Relaxed point defects in ScPd15Cu4 (P4/mmm)

Each is one defect in a periodic cell, named by the atoms that it adds and removes. Nearby atoms may have rearranged, and its site needn't be the most stable one. Unless it was free, the lattice is the bulk crystal's, which may come from another functional.

One interstitial C atom (CCu20Pd75Sc5), relaxed in r2SCAN with the lattice free:
101
Lattice="7.7568 -3.8784 0 11.6352 3.8784 0 23.2704 7.7568 19.3547" pbc="T T T"
Pd 5.813 -1.937 0.022
Pd 9.698 -1.94 0.014
Sc 3.879 0 0.011
Sc 7.761 -0.002 0.011
Sc 11.637 -0.003 0.011
Sc 15.516 -0.001 0.022
Pd 5.827 1.935 0.022
Pd 9.702 1.945 0.022
Pd 13.573 1.931 0.022
Sc 11.639 3.879 0.011
Pd 11.637 -1.941 2.046
Pd 5.82 -0.001 2.049
Pd 9.699 -0.002 2.046
Pd 11.638 1.938 2.049
Pd 19.395 1.939 2.046
Pd 13.576 3.879 2.046
Pd 13.575 -0.004 2.053
Pd 17.457 0.002 2.053
Pd 7.762 1.937 2.053
Pd 15.513 1.94 2.053
Cu 11.636 -0.003 3.977
Cu 15.516 -0.001 3.974
Pd 5.818 1.933 3.953
Pd 9.703 1.936 3.953
Pd 13.572 1.94 3.953
Pd 17.457 1.943 3.953
Pd 21.334 1.938 3.952
Cu 11.639 3.88 3.977
Cu 15.514 3.879 3.977
Cu 19.397 3.876 3.977
Pd 13.576 -0.006 5.855
Pd 17.456 0.004 5.855
Pd 11.638 1.938 5.862
Pd 15.511 1.939 5.855
Pd 19.396 1.941 5.866
Pd 23.271 1.936 5.866
Pd 13.574 3.879 5.866
Pd 17.455 3.877 5.862
Pd 21.336 3.876 5.866
Pd 19.399 5.816 5.855
Cu 15.516 -0.001 7.736
Pd 13.574 1.929 7.749
Pd 17.446 1.941 7.749
Cu 11.636 3.878 7.745
Cu 15.515 3.876 7.745
Cu 19.395 3.879 7.745
Cu 23.274 3.876 7.745
Pd 17.464 5.814 7.749
Pd 21.336 5.826 7.749
Pd 21.334 1.938 7.763
Pd 15.513 1.933 9.635
Pd 19.381 1.935 9.633
Pd 23.286 1.942 9.633
Pd 13.58 3.865 9.633
Pd 17.455 3.877 9.642
Pd 21.33 3.89 9.633
Pd 25.218 3.874 9.635
Pd 29.085 3.881 9.635
Pd 19.398 5.822 9.635
Pd 23.273 5.817 9.642
Pd 21.334 1.938 11.486
Pd 25.221 1.949 11.536
Cu 15.547 3.853 11.539
Cu 19.363 3.902 11.539
Cu 23.297 3.909 11.539
Pd 21.323 5.826 11.536
Pd 25.223 5.808 11.536
Pd 29.081 5.806 11.536
Cu 23.248 7.724 11.539
Cu 27.151 3.877 11.561
Pd 23.332 1.962 13.473
Pd 21.31 3.937 13.473
Pd 25.225 3.903 13.467
Pd 29.077 3.852 13.467
Pd 19.368 5.83 13.467
Pd 23.273 5.817 13.469
Pd 27.177 5.803 13.467
Pd 30.97 5.793 13.473
C 32.969 5.817 13.48
Pd 25.236 7.697 13.473
Pd 29.09 7.756 13.469
Cu 23.303 3.914 15.405
Cu 27.151 3.877 15.379
Pd 21.321 5.825 15.419
Pd 25.224 5.808 15.419
Pd 29.082 5.805 15.419
Pd 36.856 5.829 15.419
Cu 23.243 7.719 15.405
Cu 27.188 7.726 15.405
Cu 30.993 7.786 15.405
Pd 32.969 5.817 15.47
Pd 29.085 3.878 17.344
Pd 23.273 5.817 17.333
Pd 27.15 5.811 17.344
Pd 31.019 5.813 17.346
Pd 34.918 5.821 17.346
Pd 25.216 7.746 17.346
Pd 29.09 7.756 17.333
Pd 32.965 7.766 17.346
Pd 36.852 7.755 17.344
Pd 31.03 9.7 17.344

One interstitial F atom (Cu20FPd75Sc5), relaxed in r2SCAN with the lattice free:
101
Lattice="-3.9106 -7.7138 0 11.7295 3.8581 0 23.4591 7.7162 19.3564" pbc="T T T"
Pd -2.291 -5.83 0.013
F -0.018 -5.786 0.013
Sc 3.95 -3.799 0.013
Sc -0.023 -3.748 0.013
Pd 1.938 -1.929 0.013
Pd 5.88 -1.904 0.013
Sc 3.898 -0.11 0.013
Sc 7.802 0 0.013
Pd 9.725 1.904 0.013
Pd 6.166 1.972 0.013
Sc 11.655 3.799 0.013
Pd 1.952 -3.871 2.071
Pd 5.847 -3.857 2.068
Pd 3.893 -1.912 2.068
Pd 7.747 -1.919 2.131
Pd 5.836 0.036 2.073
Pd 9.769 -0.036 2.073
Pd 7.858 1.919 2.131
Pd 11.712 1.912 2.068
Pd 13.653 3.871 2.071
Pd -0.018 -5.786 2.398
Cu 3.905 -3.846 4.024
Pd 5.828 -1.922 4.003
Pd 9.671 -1.938 4.045
Cu 7.802 0 4.035
Pd 5.934 1.938 4.045
Pd 9.777 1.922 4.003
Pd 13.667 1.929 3.985
Cu 11.7 3.846 4.024
Cu 11.718 0.037 4.064
Cu 15.616 3.821 4.064
Pd 5.847 -3.857 5.912
Pd 7.781 -1.928 5.935
Pd 11.712 -1.928 5.89
Pd 9.757 0.001 5.927
Pd 13.677 0.012 5.922
Pd 7.824 1.928 5.935
Pd 11.715 1.932 5.921
Pd 15.62 1.926 5.921
Pd 13.657 3.846 5.922
Pd 17.577 3.857 5.927
Cu 7.799 -3.856 7.803
Pd 9.761 -1.933 7.805
Pd 13.663 -1.923 7.805
Cu 11.714 -0.005 7.791
Cu 15.625 0 7.803
Pd 9.764 1.93 7.815
Pd 13.667 1.929 7.814
Pd 17.571 1.928 7.815
Cu 15.62 3.863 7.791
Cu 19.532 3.858 7.804
Pd 11.712 -1.928 9.691
Pd 13.666 0 9.691
Pd 17.577 0.001 9.691
Pd 11.714 1.927 9.691
Pd 15.62 1.931 9.691
Pd 19.534 1.934 9.691
Pd 13.668 3.858 9.691
Pd 17.572 3.86 9.691
Pd 21.492 3.856 9.691
Pd 19.53 5.783 9.691
Pd 13.663 -1.923 11.576
Cu 11.714 -0.005 11.59
Cu 15.625 0 11.579
Cu 19.529 0.002 11.579
Pd 13.667 1.929 11.567
Pd 17.571 1.928 11.566
Pd 21.491 1.925 11.576
Cu 15.62 3.863 11.59
Cu 19.532 3.858 11.578
Pd 21.493 5.788 11.566
Pd 19.51 1.93 13.447
Pd 19.554 5.787 13.447
Pd 13.677 0.012 13.46
Pd 17.577 0.001 13.469
Pd 15.62 1.926 13.461
Pd 23.441 1.93 13.491
Pd 17.577 3.857 13.455
Pd 21.487 3.859 13.455
Pd 23.444 5.79 13.461
Pd 25.387 7.704 13.46
Pd 21.401 1.92 15.336
Cu 19.532 3.858 15.346
Cu 23.448 3.895 15.318
Cu 27.345 7.679 15.318
Pd 29.393 9.654 15.336
Cu 15.635 0.012 15.358
Pd 17.557 1.936 15.379
Pd 21.507 5.78 15.379
Pd 25.397 5.787 15.396
Cu 23.429 7.704 15.358
Pd 23.441 1.93 16.983
Pd 17.577 0.001 17.313
Pd 19.476 1.94 17.25
Pd 21.498 3.822 17.308
Pd 25.411 3.846 17.311
Pd 23.442 5.77 17.314
Pd 27.352 5.804 17.314
Pd 25.382 7.729 17.311
Pd 29.295 7.752 17.308
Pd 31.317 9.635 17.25

One interstitial N atom (Cu20NPd75Sc5), relaxed in r2SCAN with the lattice free:
101
Lattice="-3.8906 -7.7633 0 11.673 3.881 0 23.3459 7.7621 19.2524" pbc="T T T"
Pd 0.023 -5.842 2.049
Pd 5.826 -3.883 2.04
Pd 7.772 -1.971 2.046
Pd 3.894 -1.945 2.042
Pd 7.764 1.952 2.049
Pd 11.688 1.962 2.046
Pd 13.634 3.874 2.04
Pd 1.949 -3.876 2.057
Pd 5.838 -0.014 2.057
Pd 9.73 -0.004 2.085
Pd 9.732 -1.948 3.942
Pd 9.728 1.94 3.942
Cu 3.893 -3.882 3.978
Pd 5.835 -1.952 3.954
Cu 7.784 -0.008 3.978
Cu 11.676 -0.001 3.978
Pd 5.839 1.937 3.954
Pd 13.625 1.943 3.954
Cu 11.675 3.877 3.973
Cu 15.567 3.874 3.978
Pd 5.84 -3.888 5.853
Pd 7.785 -1.946 5.853
Pd 11.677 -1.945 5.853
Pd 9.73 -0.004 5.852
Pd 13.621 -0.004 5.855
Pd 7.783 1.937 5.853
Pd 11.675 1.937 5.852
Pd 15.566 1.936 5.857
Pd 13.62 3.879 5.853
Pd 17.512 3.876 5.855
Pd 9.731 -1.943 7.741
Cu 11.675 -0.004 7.726
Cu 15.567 -0.005 7.728
Pd 9.729 1.934 7.741
Pd 13.619 1.937 7.743
Pd 17.514 1.936 7.743
Cu 11.675 3.877 7.727
Cu 15.566 3.877 7.728
Cu 19.458 3.877 7.726
Pd 17.512 5.818 7.742
Pd 11.675 -1.945 9.618
Pd 9.73 -0.004 9.618
Pd 13.622 -0.005 9.618
Pd 17.513 -0.006 9.618
Pd 11.676 1.936 9.618
Pd 15.566 1.936 9.618
Pd 19.457 1.937 9.618
Pd 13.62 3.879 9.618
Pd 17.511 3.878 9.618
Pd 19.458 5.817 9.618
Cu 11.675 -0.004 11.51
Cu 15.567 -0.005 11.508
Pd 13.619 1.937 11.494
Pd 17.514 1.936 11.494
Pd 21.404 1.938 11.495
Cu 15.566 3.877 11.508
Cu 19.458 3.877 11.51
Pd 17.512 5.818 11.494
Pd 21.402 5.815 11.495
Cu 23.348 7.758 11.509
Pd 13.621 -0.004 13.381
Pd 17.513 -0.007 13.384
Pd 15.566 1.936 13.38
Pd 19.458 1.935 13.384
Pd 23.35 1.936 13.384
Pd 17.512 3.876 13.381
Pd 21.403 3.877 13.384
Pd 19.456 5.818 13.384
Pd 23.348 5.818 13.384
Pd 25.293 7.76 13.384
Cu 15.566 -0.001 15.258
Pd 17.508 1.929 15.283
Pd 21.405 1.933 15.294
Cu 19.457 3.873 15.259
Cu 23.349 3.88 15.259
Pd 21.401 5.821 15.294
Pd 25.298 5.824 15.283
Cu 23.348 7.758 15.263
Cu 27.24 7.755 15.258
Pd 29.185 9.699 15.283
Pd 17.499 -0.002 17.196
Pd 19.445 1.91 17.19
Pd 23.369 1.92 17.187
Pd 21.403 3.877 17.151
Pd 25.295 3.886 17.18
Pd 23.361 5.843 17.19
Pd 27.239 5.817 17.194
Pd 29.184 7.748 17.18
Pd 25.307 7.755 17.196
Pd 31.11 9.715 17.187
Pd 21.422 1.812 19.244
N 21.403 3.877 19.244
Sc 23.48 3.894 19.244
Sc 27.189 3.894 19.244
Pd 29.166 5.776 19.244
Pd 25.313 5.858 19.244
Sc 27.29 7.74 19.244
Sc 30.999 7.74 19.244
Sc 23.348 7.758 19.244
Pd 29.185 9.699 19.244
Pd 33.057 9.822 19.244

One interstitial H atom (Cu20HPd75Sc5), relaxed in r2SCAN with the lattice free:
101
Lattice="7.7489 -3.8744 0 11.6233 3.8744 0 23.2466 7.7489 19.2955" pbc="T T T"
Pd 9.688 -1.938 0.021
Sc 3.892 -0.011 0.004
Sc 7.736 0.009 0.004
Sc 11.636 0.015 0.004
Sc 11.615 3.858 0.004
Pd 11.627 -1.936 2.031
Pd 5.814 -0.001 2.033
Pd 9.686 0.001 2.031
Pd 13.564 -0.001 2.034
Pd 17.436 -0.001 2.034
Pd 7.751 1.937 2.034
Pd 11.626 1.936 2.033
Pd 15.5 1.935 2.034
Pd 19.373 1.934 2.031
Pd 13.565 3.872 2.031
Pd 5.815 1.936 3.941
Pd 9.688 1.937 3.941
Pd 13.563 1.936 3.941
Pd 17.437 1.936 3.941
Pd 21.312 1.936 3.937
Cu 11.625 -0.001 3.965
Cu 15.5 -0.001 3.966
Cu 11.626 3.874 3.965
Cu 15.5 3.874 3.965
Cu 19.375 3.873 3.965
Pd 13.563 -0.001 5.854
Pd 17.438 0 5.854
Pd 11.626 1.936 5.853
Pd 15.5 1.937 5.854
Pd 19.375 1.936 5.852
Pd 23.248 1.936 5.852
Pd 13.563 3.874 5.852
Pd 17.437 3.874 5.853
Pd 21.312 3.873 5.852
Pd 19.375 5.81 5.854
Cu 11.626 3.874 7.735
Cu 15.499 3.874 7.735
Cu 19.375 3.873 7.735
Cu 23.248 3.873 7.735
Cu 27.123 3.874 7.735
Pd 13.562 1.937 7.75
Pd 17.438 1.937 7.75
Pd 21.312 1.936 7.751
Pd 17.436 5.81 7.75
Pd 21.313 5.81 7.75
Pd 15.5 1.937 9.634
Pd 19.375 1.936 9.636
Pd 23.249 1.936 9.636
Pd 13.563 3.874 9.636
Pd 17.437 3.874 9.635
Pd 21.312 3.873 9.636
Pd 25.186 3.873 9.634
Pd 29.061 3.874 9.634
Pd 19.375 5.81 9.634
Pd 23.249 5.811 9.635
Pd 21.312 1.936 11.522
Cu 15.501 3.873 11.536
Cu 19.374 3.874 11.536
Cu 23.25 3.874 11.536
Cu 27.123 3.874 11.534
Pd 17.438 5.811 11.519
Pd 21.312 5.811 11.519
Pd 25.186 5.81 11.519
Pd 29.06 5.811 11.519
Cu 23.248 7.747 11.536
Pd 23.252 1.938 13.417
Pd 21.31 3.876 13.417
Pd 25.188 3.874 13.417
Pd 29.059 3.873 13.417
Pd 19.374 5.812 13.417
Pd 23.249 5.811 13.418
Pd 27.124 5.809 13.417
Pd 30.995 5.809 13.417
Pd 25.188 7.745 13.417
Pd 29.061 7.748 13.418
Cu 23.256 3.883 15.302
Cu 27.123 3.874 15.311
Pd 21.308 5.813 15.336
Pd 25.19 5.808 15.336
Pd 29.058 5.807 15.336
Pd 32.935 5.811 15.318
Pd 36.812 5.815 15.336
Cu 23.242 7.738 15.302
Cu 27.133 7.741 15.302
Cu 30.988 7.755 15.302
Pd 29.058 3.867 17.251
Pd 23.249 5.811 17.25
Pd 27.13 5.808 17.251
Pd 30.977 5.804 17.252
Pd 34.893 5.817 17.252
Pd 25.193 7.727 17.252
Pd 29.061 7.748 17.25
Pd 32.929 7.769 17.252
Pd 36.812 7.755 17.251
Pd 30.991 9.688 17.251
H 32.935 5.811 17.392
Pd 29.061 5.805 19.291
Pd 36.809 5.816 19.291
Sc 38.747 7.748 19.289
Pd 32.93 9.685 19.291
Pd 36.815 9.686 19.291

One interstitial P atom (Cu20PPd75Sc5), relaxed in r2SCAN with the lattice free:
101
Lattice="7.7921 -3.896 0 11.6881 3.896 0 23.3763 7.7921 19.3278" pbc="T T T"
Pd 5.859 -1.972 0.031
Pd 13.615 -1.937 0.031
Sc 3.952 -0.043 0.044
Sc 7.73 0.03 0.044
Sc 15.581 -0.006 0.017
Sc 11.721 0.053 0.044
Pd 9.719 1.923 0.031
Pd 13.651 1.96 0.031
Sc 11.649 3.831 0.044
Pd 9.737 -1.954 0.376
Pd 11.737 -1.947 2.117
Pd 5.841 -0.006 2.071
Pd 9.729 0.046 2.117
Pd 13.641 0.003 2.063
Pd 17.521 -0.016 2.063
Pd 7.779 1.949 2.063
Pd 11.685 1.942 2.071
Pd 15.591 1.934 2.063
Pd 19.425 1.934 2.117
Pd 13.641 3.837 2.117
Cu 11.693 0 4.009
Cu 15.581 -0.006 4.008
Pd 5.87 1.95 3.988
Pd 13.641 1.913 3.988
Pd 17.5 1.933 3.988
Pd 21.425 1.942 3.961
Pd 9.729 1.97 3.988
Cu 11.677 3.883 4.009
Cu 15.587 3.882 4.009
Cu 19.471 3.898 4.009
Pd 13.633 -0.011 5.896
Pd 17.529 -0.002 5.896
Pd 11.685 1.942 5.88
Pd 15.576 1.941 5.896
Pd 19.477 1.944 5.868
Pd 23.374 1.939 5.868
Pd 13.63 3.889 5.868
Pd 17.529 3.89 5.88
Pd 21.428 3.89 5.868
Pd 19.482 5.838 5.896
Cu 11.688 3.894 7.744
Cu 15.577 3.893 7.744
Cu 19.482 3.886 7.744
Cu 23.37 3.885 7.744
Pd 13.627 1.947 7.765
Pd 17.535 1.947 7.765
Pd 21.425 1.942 7.752
Cu 27.269 3.89 7.757
Pd 17.524 5.832 7.765
Pd 21.431 5.832 7.765
Pd 15.577 1.946 9.627
Pd 19.483 1.946 9.632
Pd 23.367 1.938 9.632
Pd 13.629 3.896 9.632
Pd 17.529 3.89 9.629
Pd 21.429 3.883 9.632
Pd 25.317 3.886 9.627
Pd 29.222 3.894 9.627
Pd 19.481 5.833 9.627
Pd 23.373 5.838 9.629
Pd 21.425 1.942 11.519
Cu 15.575 3.895 11.522
Cu 19.484 3.885 11.522
Cu 23.368 3.883 11.522
Cu 27.269 3.89 11.497
Pd 17.528 5.827 11.491
Pd 21.436 5.836 11.491
Pd 25.31 5.839 11.491
Pd 29.219 5.848 11.491
Cu 23.378 7.792 11.522
Pd 23.386 1.939 13.402
Pd 21.427 3.902 13.402
Pd 25.324 3.881 13.355
Pd 29.214 3.898 13.355
Pd 19.486 5.84 13.355
Pd 23.373 5.838 13.394
Pd 27.261 5.835 13.355
Pd 31.153 5.84 13.402
Pd 25.319 7.773 13.402
Pd 29.217 7.786 13.394
Cu 23.403 3.923 15.26
Cu 27.269 3.89 15.284
Pd 25.35 5.771 15.287
Pd 29.151 5.809 15.287
Pd 33.113 5.838 15.278
Pd 21.396 5.904 15.287
Pd 37.076 5.867 15.287
Cu 23.343 7.752 15.26
Cu 27.303 7.756 15.26
Cu 31.132 7.815 15.26
Pd 30.962 5.791 17.206
Pd 35.265 5.885 17.206
Pd 25.368 7.582 17.206
Pd 33.066 7.989 17.206
Pd 29.188 3.822 17.294
Pd 23.373 5.838 17.27
Pd 27.337 5.808 17.294
Pd 29.217 7.786 17.27
Pd 37.039 7.853 17.294
Pd 31.098 9.763 17.294
P 33.113 5.838 17.539
